Relaxed structures: BaSnO3/PbHfO3 on BaHf0.5Ti0.5O3(001)

Each layer is strained to the substrate's lattice, and an alloy is one ordered cell. In a superlattice, the layers' middles were held while the interfaces relaxed.

Bulk PbHfO3, strained in its (001) plane, started from a⁻a⁻c⁻ tilts (PbHfO3), relaxed in r2SCAN:
{"group": "C2/c", "cell": {"a": 10.086, "b": 5.778, "c": 5.778, "beta": 124.64}, "sites": [["Hf", "4d", 0.25, 0.25, 0.5], ["O", "4e", 0, 0.297, 0.25], ["O", "8f", 0.2306, 0.0436, 0.1872], ["Pb", "4e", 0, 0.2595, 0.75]]}

A superlattice of the two layers (11 Ba, 13 Hf, 72 O, 13 Pb and 11 Sn atoms), relaxed in r2SCAN:
120
Lattice="5.778 0 0 0 5.778 0 0 0 49.7382" pbc="T T T"
O 4.396 1.498 0.1
O 4.274 4.399 0.108
O 0.081 0.001 2.091
Ba 2.893 0.012 2.102
O 2.816 2.885 2.092
Ba 5.77 2.899 2.101
O 4.32 1.434 4.133
O 4.346 4.324 4.131
Sn 0.005 0.004 4.165
O 1.43 1.461 4.203
Sn 2.883 2.893 4.167
O 1.457 4.35 4.201
Ba 2.889 0.002 6.244
O 5.756 0 6.245
O 2.91 2.891 6.245
Ba 5.777 2.891 6.244
Sn 0 0 8.321
O 1.445 1.444 8.32
O 4.334 1.445 8.322
Sn 2.889 2.889 8.321
O 1.444 4.333 8.32
O 4.333 4.334 8.322
O 0.001 0 10.402
Ba 2.889 0 10.402
Ba 0 2.889 10.402
O 2.888 2.889 10.402
Sn 0 0 12.482
O 1.445 1.444 12.483
O 4.334 1.445 12.481
Sn 2.889 2.889 12.482
O 1.444 4.333 12.483
O 4.333 4.334 12.481
Ba 2.889 0 14.562
O 5.777 0 14.562
Ba 0 2.889 14.562
O 2.89 2.889 14.562
Sn 0.003 0 16.639
O 1.423 1.467 16.632
Sn 2.886 2.891 16.639
O 1.465 4.355 16.619
O 4.314 1.427 16.659
O 4.354 4.314 16.652
Ba 2.891 0.005 18.721
Ba -0.001 2.893 18.699
O 2.846 2.902 18.719
O 0.039 5.764 18.718
O 4.421 1.532 20.709
Sn 5.777 0.002 20.796
Sn 2.894 2.889 20.797
O 1.36 4.251 20.847
O 4.237 4.428 20.778
O 1.531 1.356 20.852
Pb 2.988 0.05 22.819
Ba 0.015 2.902 22.827
O 5.583 0.025 22.86
O 2.993 2.802 22.858
O 1.688 4.565 24.717
O 1.214 1.667 24.901
Hf 2.88 2.87 24.946
Hf 0.026 5.774 24.952
O 4.108 1.206 25.064
O 4.567 4.093 25.087
Pb 0.021 2.93 27.01
O 2.595 3.053 27.014
O 0.307 5.645 27.015
Pb 2.845 5.635 26.979
O 4.117 1.23 28.835
O 4.553 4.113 28.88
Hf 5.761 0.013 29.087
Hf 2.904 2.879 29.092
O 1.231 1.656 29.278
O 1.656 4.545 29.343
Pb 2.867 0.042 31.14
O 3.234 2.867 31.149
Pb 0.015 2.986 31.131
O 5.435 5.726 31.148
O 1.239 1.648 32.95
O 1.65 4.537 32.95
Hf 0 0 33.212
Hf 2.889 2.889 33.212
O 4.128 1.241 33.474
O 4.539 4.13 33.474
O 0.356 0.04 35.278
Pb 5.761 2.815 35.278
O 2.533 2.929 35.278
Pb 2.906 5.704 35.278
O 4.128 1.241 37.082
O 4.539 4.13 37.082
Hf 0 0 37.344
Hf 2.889 2.889 37.344
O 1.239 1.648 37.606
O 1.65 4.537 37.606
Pb 2.872 0.074 39.409
O 3.245 2.849 39.409
Pb 0.017 2.963 39.409
O 5.422 5.738 39.409
O 1.24 1.647 41.223
O 1.648 4.536 41.224
Hf 2.897 2.888 41.467
Hf 5.77 5.777 41.468
O 4.127 1.239 41.724
O 4.54 4.128 41.725
O 0.328 0.043 43.545
Pb 0.008 2.803 43.545
O 2.559 2.928 43.539
Pb 2.883 5.693 43.549
O 4.066 1.169 45.432
O 4.604 4.059 45.427
Hf 2.87 2.886 45.602
Hf 0.021 5.776 45.608
O 1.176 1.706 45.808
O 1.716 4.597 45.803
Pb 2.957 0.105 47.695
O 3.156 2.83 47.659
Pb 5.702 3.003 47.692
O 5.502 5.695 47.668
O 1.503 1.369 49.634
O 1.362 4.272 49.642
Sn 5.77 0.009 49.732
Hf 2.89 2.901 49.73
